Relaxed surfaces of TiSnO4 (P-421m)

Miller indices refer to the conventional cell with roughly a = 4.7 Å, c = 6.2 Å. A slab's termination, or an adsorbate's site, needn't be the most stable one. Unless it was free, the lattice is the bulk crystal's, which may come from another functional.

A (110) slab (24 O, 6 Sn and 6 Ti atoms), relaxed in r2SCAN+rVV10:
36
Lattice="6.1841 0 0 0 6.5876 0 0 0 23.9156" pbc="T T F"
O 0.71 4.941 7.38
O 3.935 4.941 7.415
Ti 5.434 4.941 8.393
O 2.26 0.438 8.502
O 5.483 0.413 8.477
O 2.26 2.856 8.502
O 5.483 2.88 8.477
Sn 2.303 4.941 8.621
Sn 3.883 1.647 8.688
Ti 0.735 1.647 8.827
O 0.741 4.941 10.012
O 3.903 4.941 9.95
O 0.702 1.647 10.631
O 3.916 1.647 10.687
Sn 2.297 1.647 11.958
Ti 5.362 1.647 11.958
O 2.26 3.64 11.958
O 5.496 3.568 11.958
Ti 0.749 4.941 11.958
Sn 3.895 4.941 11.958
O 2.26 6.242 11.958
O 5.496 6.313 11.958
O 3.916 1.647 13.229
O 0.702 1.647 13.285
O 0.741 4.941 13.904
O 3.903 4.941 13.965
Ti 0.735 1.647 15.088
Sn 3.883 1.647 15.228
Sn 2.303 4.941 15.294
O 2.26 0.438 15.414
O 5.483 0.413 15.439
O 2.26 2.856 15.414
O 5.483 2.88 15.439
Ti 5.434 4.941 15.522
O 0.71 4.941 16.536
O 3.935 4.941 16.5

A (110) slab with H added as an adsorbate (1 H, 24 O, 6 Sn and 6 Ti atoms, net moment 0.3 μB), relaxed in r2SCAN+rVV10 with the first 22 atoms held:
37
Lattice="6.1841 0 0 0 6.5876 0 0 0 23.9156" pbc="T T F"
O 0.71 4.941 6.13
O 3.935 4.941 6.165
Ti 5.434 4.941 7.143
O 5.483 0.413 7.227
O 5.483 2.88 7.227
O 2.26 0.438 7.252
O 2.26 2.856 7.252
Sn 3.883 1.647 7.438
Sn 2.303 4.941 7.371
Ti 0.735 1.647 7.577
O 3.903 4.941 8.7
O 0.741 4.941 8.762
O 0.702 1.647 9.381
O 3.916 1.647 9.437
Sn 2.297 1.647 10.708
Ti 5.362 1.647 10.708
O 2.26 3.64 10.708
O 5.496 3.568 10.708
Ti 0.749 4.941 10.708
Sn 3.895 4.941 10.708
O 2.26 6.242 10.708
O 5.496 6.313 10.708
O 0.71 1.641 12.026
O 3.905 1.641 12.027
O 0.682 4.947 12.729
O 3.909 4.964 12.739
Ti 0.739 1.667 13.823
Sn 2.256 4.948 14.002
Sn 3.876 1.647 14.061
O 2.184 0.413 14.223
O 2.199 2.901 14.168
O 5.518 2.944 14.201
Ti 5.312 4.938 14.168
O 5.535 0.378 14.254
O 3.898 4.956 15.229
O 0.719 4.916 15.444
H 0.761 5.676 16.033

A (110) slab with H added as an adsorbate (1 H, 24 O, 6 Sn and 6 Ti atoms, net moment 0.3 μB), relaxed in r2SCAN+rVV10 with the first 22 atoms held:
37
Lattice="6.1841 0 0 0 6.5876 0 0 0 23.9156" pbc="T T F"
O 0.71 4.941 6.13
O 3.935 4.941 6.165
Ti 5.434 4.941 7.143
O 5.483 0.413 7.227
O 5.483 2.88 7.227
O 2.26 0.438 7.252
O 2.26 2.856 7.252
Sn 3.883 1.647 7.438
Sn 2.303 4.941 7.371
Ti 0.735 1.647 7.577
O 3.903 4.941 8.7
O 0.741 4.941 8.762
O 0.702 1.647 9.381
O 3.916 1.647 9.437
Sn 2.297 1.647 10.708
Ti 5.362 1.647 10.708
O 2.26 3.64 10.708
O 5.496 3.568 10.708
Ti 0.749 4.941 10.708
Sn 3.895 4.941 10.708
O 2.26 6.242 10.708
O 5.496 6.313 10.708
O 0.714 1.641 12.032
O 3.908 1.645 12.005
O 0.706 4.959 12.715
O 3.934 4.944 12.774
Ti 0.757 1.654 13.838
Sn 3.899 1.667 14.021
Sn 2.326 4.954 14.007
O 2.236 0.414 14.201
O 5.525 0.388 14.232
O 2.227 2.906 14.157
O 5.535 2.928 14.199
Ti 5.613 4.952 14.173
O 3.926 4.904 15.349
O 0.747 4.952 15.329
H 3.85 5.287 16.226

A (110) slab with H added as an adsorbate (1 H, 24 O, 6 Sn and 6 Ti atoms, net moment 1 μB), relaxed in HSE06+D4 with the first 22 atoms held:
37
Lattice="6.1841 0 0 0 6.5876 0 0 0 23.9156" pbc="T T F"
O 0.71 4.941 6.13
O 3.935 4.941 6.165
Ti 5.434 4.941 7.143
O 5.483 0.413 7.227
O 5.483 2.88 7.227
O 2.26 0.438 7.252
O 2.26 2.856 7.252
Sn 3.883 1.647 7.438
Sn 2.303 4.941 7.371
Ti 0.735 1.647 7.577
O 3.903 4.941 8.7
O 0.741 4.941 8.762
O 0.702 1.647 9.381
O 3.916 1.647 9.437
Sn 2.297 1.647 10.708
Ti 5.362 1.647 10.708
O 2.26 3.64 10.708
O 5.496 3.568 10.708
Ti 0.749 4.941 10.708
Sn 3.895 4.941 10.708
O 2.26 6.242 10.708
O 5.496 6.313 10.708
O 0.691 1.64 11.978
O 3.924 1.644 11.951
O 3.933 4.947 12.736
O 0.714 4.961 12.677
Ti 0.75 1.653 13.839
Sn 3.896 1.671 13.959
Sn 2.335 4.953 13.984
O 2.307 2.91 14.132
Ti 5.578 4.949 14.147
O 2.321 0.408 14.181
O 5.415 0.375 14.244
O 5.433 2.947 14.191
O 0.73 4.957 15.252
O 3.917 4.889 15.352
H 3.867 5.473 16.108

A (110) slab with H added as an adsorbate (1 H, 24 O, 6 Sn and 6 Ti atoms, net moment 1 μB), relaxed in HSE06+D4 with the first 22 atoms held:
37
Lattice="6.1841 0 0 0 6.5876 0 0 0 23.9156" pbc="T T F"
O 0.71 4.941 6.13
O 3.935 4.941 6.165
Ti 5.434 4.941 7.143
O 5.483 0.413 7.227
O 5.483 2.88 7.227
O 2.26 0.438 7.252
O 2.26 2.856 7.252
Sn 3.883 1.647 7.438
Sn 2.303 4.941 7.371
Ti 0.735 1.647 7.577
O 3.903 4.941 8.7
O 0.741 4.941 8.762
O 0.702 1.647 9.381
O 3.916 1.647 9.437
Sn 2.297 1.647 10.708
Ti 5.362 1.647 10.708
O 2.26 3.64 10.708
O 5.496 3.568 10.708
Ti 0.749 4.941 10.708
Sn 3.895 4.941 10.708
O 2.26 6.242 10.708
O 5.496 6.313 10.708
O 0.687 1.643 11.966
O 3.922 1.641 11.97
O 0.7 4.944 12.683
O 3.905 4.965 12.718
Ti 0.733 1.665 13.816
Sn 3.876 1.65 13.991
Sn 2.255 4.948 13.972
O 2.28 2.906 14.139
O 2.269 0.408 14.192
O 5.43 0.375 14.246
O 5.42 2.952 14.191
Ti 5.257 4.939 14.169
O 3.887 4.952 15.23
O 0.705 4.923 15.381
H 0.763 5.64 16.015

A (110) slab (24 O, 6 Sn and 6 Ti atoms), relaxed in HSE06+D4 with the first 22 atoms held:
36
Lattice="6.1841 0 0 0 6.5876 0 0 0 23.9156" pbc="T T F"
O 0.71 4.941 6.13
O 3.935 4.941 6.165
Ti 5.434 4.941 7.143
O 5.483 0.413 7.227
O 5.483 2.88 7.227
O 2.26 0.438 7.252
O 2.26 2.856 7.252
Sn 3.883 1.647 7.438
Sn 2.303 4.941 7.371
Ti 0.735 1.647 7.577
O 3.903 4.941 8.7
O 0.741 4.941 8.762
O 0.702 1.647 9.381
O 3.916 1.647 9.437
Sn 2.297 1.647 10.708
Ti 5.362 1.647 10.708
O 2.26 3.64 10.708
O 5.496 3.568 10.708
Ti 0.749 4.941 10.708
Sn 3.895 4.941 10.708
O 2.26 6.242 10.708
O 5.496 6.313 10.708
O 0.699 1.647 12.027
O 3.92 1.647 11.961
O 0.745 4.941 12.632
O 3.899 4.941 12.704
Ti 0.731 1.647 13.816
Sn 3.881 1.647 13.949
Sn 2.299 4.941 14.019
O 2.259 0.444 14.132
O 2.259 2.85 14.132
O 5.48 0.42 14.16
O 5.48 2.873 14.16
Ti 5.427 4.941 14.244
O 0.698 4.941 15.241
O 3.938 4.941 15.215
